Relaxed surfaces of Sc3Co7B2 (P63/mmc)

Miller indices refer to the conventional cell with roughly a = 4.9 Å, c = 13.8 Å. A slab's termination, or an adsorbate's site, needn't be the most stable one. Unless it was free, the lattice is the bulk crystal's, which may come from another functional.

A (10-14) slab (16 B, 56 Co and 24 Sc atoms, net moment 3.7 μB), relaxed in r2SCAN:
96
Lattice="4.9103 0 0 0 21.8629 0 0 0 25.4422" pbc="T T F"
Sc 0 6.232 7.609
Sc 2.455 0.749 7.84
Co 1.25 3.617 7.938
Co 3.66 3.617 7.938
B 2.455 12.153 8.088
Sc 0 17.684 8.072
Co 2.455 14.084 8.189
Co 1.173 20.282 8.181
Co 3.737 20.282 8.181
B 0 0.003 8.536
Co 0 8.855 8.672
Co 2.455 16.291 8.738
Co 2.455 5.424 8.789
B 0 10.772 8.79
Co 0 1.943 8.924
Sc 0 14.65 9.042
Co 2.455 18.587 9.208
Sc 2.455 9.676 9.418
Co 1.19 12.215 9.406
Co 3.72 12.215 9.406
B 2.455 20.631 9.649
Co 1.226 7.139 9.842
Co 3.685 7.139 9.842
Sc 2.455 2.792 10.147
Sc 0 4.577 10.072
Co 1.212 0.262 10.28
Co 3.698 0.262 10.28
Sc 0 19.486 10.461
B 0 8.574 10.598
Co 1.206 16.942 10.603
Co 3.704 16.942 10.603
Co 0 10.612 10.814
Sc 2.455 14.334 10.782
Co 2.455 5.491 11.237
B 2.455 18.42 11.286
Co 0 2.021 11.403
Co 0 12.945 11.392
B 2.455 7.497 11.455
Co 2.455 20.468 11.623
Sc 2.455 11.516 11.855
Co 0 15.284 11.949
Co 1.231 8.965 12.118
Co 3.679 8.965 12.118
B 0 17.31 12.198
Sc 0 6.368 12.391
Co 1.228 3.801 12.531
Co 3.682 3.801 12.531
Sc 2.455 1.211 12.662
Sc 0 21.368 12.78
Co 1.227 18.778 12.911
Co 3.684 18.778 12.911
Sc 2.455 16.211 13.051
B 2.455 5.269 13.244
Co 1.224 13.614 13.324
Co 3.686 13.614 13.324
Co 2.455 7.295 13.494
Sc 0 11.063 13.588
Co 0 2.111 13.819
Co 2.455 9.634 14.05
B 0 15.082 13.987
Co 2.455 20.558 14.039
B 0 4.159 14.157
Co 0 17.088 14.205
Co 2.455 11.967 14.628
Sc 0 8.245 14.661
Co 1.249 5.637 14.84
Co 3.661 5.637 14.84
B 2.455 14.005 14.844
Sc 2.455 3.093 14.981
Co 1.243 0.454 15.162
Co 3.667 0.454 15.162
Sc 0 19.787 15.295
Sc 2.455 18.002 15.37
Co 1.23 15.44 15.601
Co 3.681 15.44 15.601
B 0 1.948 15.793
Co 1.265 10.364 16.036
Co 3.646 10.364 16.036
Sc 0 12.903 16.024
Co 0 3.992 16.234
Sc 2.455 7.929 16.4
Co 2.455 20.636 16.518
Co 0 6.288 16.704
B 2.455 11.807 16.653
Co 0 17.155 16.653
Co 2.455 13.724 16.77
B 2.455 0.713 16.906
Co 1.282 2.297 17.262
Co 3.628 2.297 17.262
Co 0 8.495 17.253
Sc 2.455 4.895 17.37
B 0 10.426 17.354
Co 1.205 18.962 17.505
Co 3.705 18.962 17.505
Sc 0 21.83 17.602
Sc 2.455 16.347 17.833

A (10-14) slab (16 B, 56 Co and 24 Sc atoms, net moment 0.3 μB), relaxed in r2SCAN:
96
Lattice="4.9103 0 0 0 21.8629 0 0 0 26.4768" pbc="T T F"
Sc 2.455 0.579 7.592
Sc 0 17.625 7.894
Co 1.168 20.238 7.888
Co 3.742 20.238 7.888
B 0 21.858 8.269
Co 0 1.999 8.651
Sc 2.455 5.696 8.667
Co 1.25 8.322 8.767
Co 3.661 8.322 8.767
Co 2.455 18.525 8.867
Co 0 4.246 9.305
B 2.455 9.768 9.285
B 2.455 20.597 9.348
Co 0 15.281 9.378
Co 2.455 11.762 9.527
Sc 2.455 2.821 9.791
Co 0 6.561 9.785
Co 1.212 0.301 9.928
Co 3.698 0.301 9.928
Sc 0 19.538 10.162
B 0 8.603 10.27
Sc 2.455 14.598 10.255
Co 1.252 17.06 10.315
Co 3.658 17.06 10.315
Sc 0 12.66 10.507
Co 1.214 10.138 10.807
Co 3.696 10.138 10.807
Sc 2.455 7.549 11.013
B 2.455 18.549 10.984
Co 1.239 4.999 11.205
Co 3.671 4.999 11.205
Co 2.455 20.56 11.339
Sc 0 2.396 11.444
Co 0 15.346 11.646
Co 2.455 11.992 11.82
Co 2.455 1.008 11.921
B 0 6.488 11.906
B 0 17.366 11.893
Co 0 8.514 12.239
Sc 0 21.461 12.419
Co 2.455 3.352 12.551
Co 1.233 18.857 12.585
Co 3.677 18.857 12.585
B 2.455 5.378 12.797
Sc 2.455 16.243 12.786
Co 1.225 13.718 12.933
Co 3.685 13.718 12.933
Sc 0 11.156 13.134
Sc 2.455 9.411 13.343
Co 1.23 6.849 13.544
Co 3.681 6.849 13.544
Sc 0 4.323 13.69
B 0 15.189 13.68
Co 1.222 1.709 13.892
Co 3.688 1.709 13.892
Co 0 17.214 13.926
Sc 2.455 20.969 14.057
Co 2.455 12.053 14.238
B 2.455 3.201 14.584
B 2.455 14.079 14.571
Co 0 19.559 14.555
Co 0 8.575 14.656
Co 2.455 5.221 14.831
Sc 2.455 18.171 15.033
Co 0 0.006 15.138
Co 1.216 15.568 15.272
Co 3.694 15.568 15.272
B 0 2.018 15.492
Sc 0 13.018 15.464
Co 1.241 10.428 15.669
Co 3.669 10.428 15.669
Sc 2.455 7.907 15.969
Co 1.203 3.507 16.162
Co 3.707 3.507 16.162
Sc 0 5.968 16.221
B 2.455 11.963 16.207
Sc 2.455 1.029 16.314
Co 1.243 20.266 16.549
Co 3.667 20.266 16.549
Co 2.455 14.006 16.692
Sc 0 17.745 16.686
Co 0 8.805 16.95
Co 2.455 5.286 17.099
B 0 21.833 17.129
B 0 10.799 17.192
Co 2.455 16.32 17.172
Co 0 2.041 17.61
Co 1.205 12.245 17.71
Co 3.705 12.245 17.71
Sc 0 14.871 17.81
Co 2.455 18.568 17.826
B 2.455 20.572 18.208
Co 1.287 0.328 18.589
Co 3.623 0.328 18.589
Sc 2.455 2.941 18.583
Sc 0 19.988 18.884

A (10-12) slab (12 B, 42 Co and 18 Sc atoms), relaxed in r2SCAN:
72
Lattice="4.9103 0 0 0 16.1552 0 0 0 25.7463" pbc="T T F"
B 0 2.938 7.556
Co 1.244 4.54 7.744
Co 3.666 4.54 7.744
Sc 0 14.356 7.882
Co 0 1.118 8.032
Sc 2.455 6.995 8.207
Sc 2.455 1.972 8.643
B 0 10.409 8.685
Co 1.234 12.023 8.877
Co 3.676 12.023 8.877
Co 0 8.538 9.085
Co 0 5.946 9.176
Co 2.455 13.977 9.303
Co 0 3.424 9.496
Co 1.207 15.938 9.704
Co 3.703 15.938 9.704
Sc 2.455 9.531 9.851
B 0 1.428 9.953
Sc 2.455 4.679 10.166
Co 0 10.767 10.634
Sc 0 13.586 10.737
Co 1.24 7.154 10.8
Co 3.67 7.154 10.8
B 0 8.772 11.034
B 2.455 0.686 11.085
Co 1.23 2.306 11.275
Co 3.68 2.306 11.275
Sc 2.455 12.023 11.439
Co 2.455 14.892 11.568
Sc 0 4.762 11.919
B 2.455 8.032 12.188
Co 1.237 9.644 12.419
Co 3.674 9.644 12.419
Sc 0 16.057 12.364
Co 2.455 6.064 12.667
Co 2.455 3.6 12.873
Co 0 11.678 12.873
Co 2.455 1.136 13.079
Co 1.237 13.711 13.328
Co 3.674 13.711 13.328
Sc 0 7.299 13.383
B 2.455 15.324 13.559
Sc 0 2.439 13.827
Co 2.455 8.464 14.179
Sc 2.455 11.333 14.307
Co 1.23 4.894 14.471
Co 3.68 4.894 14.471
B 2.455 6.515 14.662
B 0 14.584 14.712
Co 1.24 0.047 14.947
Co 3.67 0.047 14.947
Sc 0 9.769 15.009
Co 0 12.589 15.112
Sc 2.455 2.521 15.581
B 0 5.773 15.794
Sc 2.455 13.825 15.895
Co 1.207 7.418 16.042
Co 3.703 7.418 16.042
Co 0 3.776 16.25
Co 2.455 9.379 16.444
Co 0 1.254 16.57
Co 0 14.818 16.661
Co 1.234 11.332 16.869
Co 3.676 11.332 16.869
Sc 2.455 5.229 17.104
B 0 12.947 17.061
Sc 2.455 0.206 17.539
Co 0 6.083 17.714
Sc 0 8.999 17.864
Co 1.244 2.661 18.002
Co 3.666 2.661 18.002
B 0 4.262 18.19

A (10-15) slab (20 B, 70 Co and 30 Sc atoms, net moment 0.4 μB), relaxed in r2SCAN with the first 45 atoms held:
120
Lattice="4.9103 0 0 2.4551 25.3128 0 0 0 26.9902" pbc="T T F"
Co 1.233 9.117 11.297
Co 3.677 9.117 11.297
Sc 4.91 11.698 11.38
Co 3.688 14.284 11.459
Co 6.132 14.284 11.459
Sc 2.455 16.873 11.554
B 2.455 23.759 11.765
B 2.455 10.507 12.149
Co 4.91 20.585 12.065
Co 4.91 0.439 12.227
Co 2.455 3.881 12.341
Co 4.91 7.323 12.456
B 4.91 22.568 12.534
Co 2.455 12.49 12.618
B 4.91 9.316 12.918
Sc 4.91 16.203 13.129
Co 3.677 18.791 13.224
Co 6.143 18.791 13.224
Sc 2.455 21.377 13.303
Co 3.688 23.958 13.385
Co 6.132 23.958 13.385
Sc 2.455 1.24 13.477
Sc 4.91 2.951 13.513
Co 2.455 14.752 13.495
Co 1.222 5.545 13.605
Co 3.688 5.545 13.605
Sc 2.455 8.126 13.687
Co 1.233 10.712 13.767
Co 3.677 10.712 13.767
Sc 4.91 13.301 13.861
B 4.91 20.187 14.072
Co 2.455 17.013 14.372
B 4.91 6.935 14.457
Co 4.91 22.18 14.534
Co 4.91 0.309 14.649
Co 2.455 3.751 14.764
B 2.455 18.996 14.841
Co 4.91 8.918 14.925
B 2.455 5.744 15.226
Sc 2.455 12.631 15.436
Co 3.688 15.219 15.531
Co 6.132 15.219 15.531
Sc 4.91 17.805 15.61
Co 3.677 20.386 15.693
Co 6.143 20.386 15.693
Co 2.455 2.611 7.708
Co 4.91 14.575 7.986
B 2.455 4.493 8.065
B 4.91 16.451 8.388
Sc 4.91 23.527 8.395
Sc 4.91 3.081 8.573
Co 1.203 0.623 8.67
Co 3.707 0.623 8.67
Co 1.206 5.822 8.891
Co 3.704 5.822 8.891
Sc 2.455 8.24 8.879
Sc 4.91 10.309 8.865
Sc 2.455 15.169 8.985
Co 2.455 21.919 8.964
Co 1.251 12.72 9.084
Co 3.659 12.72 9.084
Sc 4.91 20.367 9.109
Co 3.648 17.83 9.198
Co 6.172 17.83 9.198
B 2.455 1.959 9.501
Co 2.455 24.104 9.695
B 4.91 14.089 9.868
Co 2.455 3.957 9.963
Co 4.91 7.523 9.993
Co 2.455 10.818 10.042
B 4.91 0.82 10.238
Co 4.91 16.086 10.37
B 2.455 12.851 10.64
Sc 2.455 19.791 10.82
Co 3.709 22.35 10.883
Co 6.111 22.35 10.883
Sc 4.91 24.922 11.005
Co 1.217 2.205 11.106
Co 3.693 2.205 11.106
Sc 4.91 4.769 11.153
Sc 2.455 6.489 11.226
Co 4.91 18.356 11.174
Co 4.91 11.137 15.816
Sc 2.455 22.988 15.794
Sc 4.91 24.727 15.838
Co 1.238 1.983 15.885
Co 3.672 1.983 15.885
Sc 4.91 4.582 15.983
Co 1.201 7.15 16.106
Co 3.71 7.15 16.106
Sc 2.455 9.705 16.171
B 2.455 16.647 16.359
Co 4.91 13.407 16.621
B 2.455 3.37 16.751
Co 2.455 18.66 16.881
Co 4.91 0.228 17.027
Co 4.91 21.969 17
B 4.91 15.387 17.121
Co 2.455 5.398 17.297
B 4.91 2.227 17.49
Co 1.263 11.668 17.789
Co 3.647 11.668 17.789
Sc 4.91 9.131 17.883
Co 2.455 7.579 18.027
Sc 2.455 14.362 18.002
Co 3.71 16.803 17.952
Co 6.11 16.803 17.952
Co 3.703 23.671 18.103
Co 6.117 23.671 18.103
Sc 4.91 19.245 18.185
Sc 2.455 21.221 18.2
Co 1.252 3.564 18.318
Co 3.659 3.564 18.318
Sc 2.455 1.109 18.416
Sc 4.91 5.97 18.598
B 4.91 13.033 18.599
B 2.455 25.004 18.926
Co 4.91 14.919 19.003
Co 2.455 18.357 19.15
Co 4.91 1.574 19.283

A (11-22) slab (20 B, 70 Co and 30 Sc atoms, net moment 2 μB), relaxed in r2SCAN:
120
Lattice="8.5049 0 0 0 14.5866 0 0 0 26.4593" pbc="T T F"
B 7.13 8.784 7.547
B 5.849 7.715 7.607
Sc 1.375 8.588 7.744
Co 5.499 9.77 8.037
Co 7.17 2.745 8.065
Co 4.943 14.381 8.138
Co 7.764 7.117 8.241
Co 3.989 7.329 8.221
Co 0.425 14.567 8.239
Sc 2.833 4.316 8.39
Sc 1.559 11.823 8.417
Sc 5.845 5.336 8.539
Sc 6.932 12.377 8.613
Co 0.053 4.83 8.743
Co 4.258 12.086 8.706
Co 7.854 9.861 9.001
Co 5.108 2.647 9.083
Co 3.488 9.912 9.093
Co 0.656 2.631 9.15
Co 2.861 14.093 9.234
Co 1.515 6.612 9.272
B 4.342 0.866 9.698
B 2.867 8.079 9.744
B 1.413 0.815 9.776
B 0.063 8.032 9.831
Sc 7.015 0.667 9.924
Co 2.855 2.148 10.107
Sc 5.81 7.967 10.051
Co 3.597 6.245 10.344
Co 1.46 9.496 10.259
Co 0.686 13.556 10.299
Co 4.955 13.565 10.42
Co 7.888 6.239 10.515
Sc 7.081 3.562 10.785
Co 4.291 4.01 10.826
Sc 5.695 10.784 10.784
Co 8.503 11.289 10.844
Sc 1.459 4.443 11.085
Sc 2.867 11.767 11.096
Co 0.727 1.747 11.414
Co 4.929 1.736 11.422
Co 3.548 9.014 11.433
Co 7.876 8.993 11.454
Co 5.698 5.815 11.609
Co 7.062 13.095 11.551
B 8.479 14.518 12.029
Sc 1.469 7.222 12.111
B 4.281 7.201 12.092
B 7.115 7.22 12.143
B 5.661 14.525 12.09
Sc 2.823 14.554 12.06
Co 7.072 1.312 12.58
Co 5.697 8.579 12.635
Co 3.557 5.43 12.727
Co 0.696 12.729 12.664
Co 4.961 12.724 12.719
Co 7.805 5.412 12.774
Sc 2.865 2.725 13.075
Sc 1.407 10.023 13.058
Co 0 3.161 13.23
Co 4.252 10.454 13.23
Sc 5.639 3.597 13.384
Sc 7.098 10.885 13.401
Co 0.699 0.91 13.685
Co 4.948 0.892 13.732
Co 3.544 8.185 13.741
Co 7.809 8.179 13.795
Co 2.807 12.329 13.824
Co 1.433 5.01 13.879
B 1.39 13.688 14.316
Sc 7.036 13.687 14.348
B 0.026 6.39 14.43
B 2.844 6.383 14.369
Sc 5.682 6.354 14.4
B 4.224 13.707 14.367
Co 2.807 0.507 14.85
Co 1.443 7.813 14.908
Co 3.576 4.586 15.037
Co 7.778 4.575 15.046
Co 0.629 11.915 15.005
Co 4.957 11.894 15.026
Sc 7.046 1.879 15.375
Sc 5.638 9.142 15.363
Co 4.214 2.312 15.633
Co 0.001 9.619 15.615
Sc 1.424 2.759 15.674
Sc 2.81 10.124 15.675
Co 0.617 0.083 15.944
Co 3.55 7.343 16.039
Co 4.908 0.077 16.116
Co 7.819 7.352 16.161
Co 7.045 11.413 16.2
Co 5.65 4.174 16.352
Sc 2.694 12.942 16.408
Sc 1.49 5.655 16.535
B 8.442 12.877 16.629
B 7.092 5.507 16.683
B 5.638 12.83 16.715
B 4.163 5.456 16.761
Co 5.644 6.816 17.225
Co 6.989 14.297 17.188
Co 7.848 3.691 17.309
Co 3.397 3.675 17.376
Co 5.017 10.997 17.366
Co 0.651 11.047 17.458
Co 8.452 1.492 17.716
Sc 1.573 8.531 17.847
Co 4.247 8.822 17.753
Sc 2.66 0.986 17.921
Sc 6.946 9.085 18.042
Sc 5.672 2.006 18.069
Co 8.079 6.342 18.221
Co 4.515 13.58 18.238
Co 0.741 13.792 18.218
Co 3.562 6.528 18.322
Co 1.335 3.577 18.394
Co 3.006 11.139 18.422
Sc 7.13 12.321 18.715
B 1.375 12.124 18.912
B 2.656 13.194 18.853

A (11-22) slab (20 B, 70 Co and 30 Sc atoms, net moment 0.2 μB), relaxed in r2SCAN:
120
Lattice="8.5049 0 0 0 14.5866 0 0 0 27.4488" pbc="T T F"
Co 2.866 1.176 7.53
B 4.328 2.335 8.045
B 1.437 2.396 8.037
Sc 7.117 1.942 8.198
Co 2.906 3.635 8.513
Co 0.821 0.643 8.706
Co 3.657 7.873 8.671
Co 8.038 7.929 8.721
Co 4.838 0.584 8.764
Sc 5.811 12.592 8.83
Sc 7.045 5.185 8.911
Sc 1.573 5.979 9.143
Sc 2.777 13.364 9.092
Co 4.306 5.604 9.229
Co 0.005 13.012 9.28
Co 0.651 3.398 9.482
Co 5.066 3.397 9.507
Co 3.617 10.677 9.587
Co 7.933 10.759 9.609
Co 5.761 7.543 9.724
Co 7.113 0.157 9.922
B 0.051 1.582 10.308
Sc 2.833 1.559 10.302
B 5.69 1.568 10.302
B 4.315 8.879 10.252
B 7.2 8.91 10.252
Sc 1.464 8.778 10.441
Co 5.759 10.256 10.593
Co 7.098 2.958 10.771
Co 7.848 7.016 10.805
Co 3.579 7.102 10.927
Co 4.973 14.321 10.94
Co 0.765 14.361 11.003
Sc 2.83 4.345 11.256
Sc 1.481 11.667 11.32
Co 4.276 12.108 11.306
Co 0.015 4.788 11.369
Sc 5.675 5.258 11.57
Sc 7.123 12.562 11.592
Co 4.982 2.542 11.912
Co 0.729 2.554 11.93
Co 3.587 9.823 11.87
Co 7.83 9.912 11.874
Co 1.436 6.647 12.061
Co 2.854 13.925 12.087
B 0.014 8.038 12.526
Sc 5.716 8.07 12.532
B 4.253 0.746 12.587
Sc 7.121 0.744 12.65
B 1.452 0.755 12.629
B 2.842 8.046 12.573
Co 2.842 2.153 13.079
Co 1.428 9.417 13.065
Co 3.556 6.245 13.209
Co 7.767 6.273 13.18
Co 4.952 13.526 13.258
Co 0.753 13.552 13.311
Sc 5.643 10.859 13.516
Sc 7.098 3.531 13.572
Co 4.252 3.987 13.724
Co 0 11.281 13.724
Sc 1.407 4.444 13.876
Sc 2.862 11.703 13.932
Co 7.752 9.009 14.138
Co 4.949 1.73 14.24
Co 3.553 9.035 14.191
Co 0.738 1.701 14.268
Co 5.663 5.822 14.369
Co 7.077 13.145 14.383
Sc 1.384 7.231 14.799
B 7.053 7.219 14.82
B 4.252 7.229 14.862
Sc 2.789 14.491 14.917
B 5.662 14.516 14.876
B 8.49 14.524 14.923
Co 7.069 1.327 15.388
Co 5.651 8.636 15.362
Co 3.523 5.433 15.537
Co 7.776 5.42 15.518
Co 0.675 12.649 15.574
Co 4.918 12.738 15.579
Sc 2.83 2.717 15.879
Sc 1.382 10 15.857
Co 8.49 3.187 16.079
Co 4.229 10.454 16.143
Sc 7.024 10.895 16.129
Sc 5.675 3.63 16.193
Co 7.74 8.201 16.446
Co 4.926 0.873 16.522
Co 3.532 8.241 16.509
Co 0.657 0.959 16.644
Co 1.407 5.017 16.678
Co 2.746 12.305 16.856
Sc 7.041 13.783 17.008
B 2.815 6.406 17.147
Sc 5.672 6.416 17.146
B 8.454 6.393 17.141
B 1.305 13.651 17.197
B 4.19 13.682 17.197
Co 1.391 7.818 17.526
Co 2.744 0.432 17.725
Co 0.572 11.802 17.84
Co 3.439 4.578 17.942
Co 4.888 11.885 17.862
Co 7.853 4.577 17.966
Co 4.199 2.371 18.22
Co 8.5 9.55 18.169
Sc 6.932 1.996 18.306
Sc 5.728 9.197 18.356
Sc 1.46 2.79 18.538
Sc 2.694 9.969 18.619
Co 0.466 0.046 18.728
Co 7.684 7.332 18.742
Co 3.667 7.391 18.685
Co 4.848 0.102 18.777
Co 5.599 4.34 18.935
Sc 1.388 6.033 19.251
B 4.177 5.64 19.404
B 7.068 5.578 19.412
Co 5.638 6.799 19.919
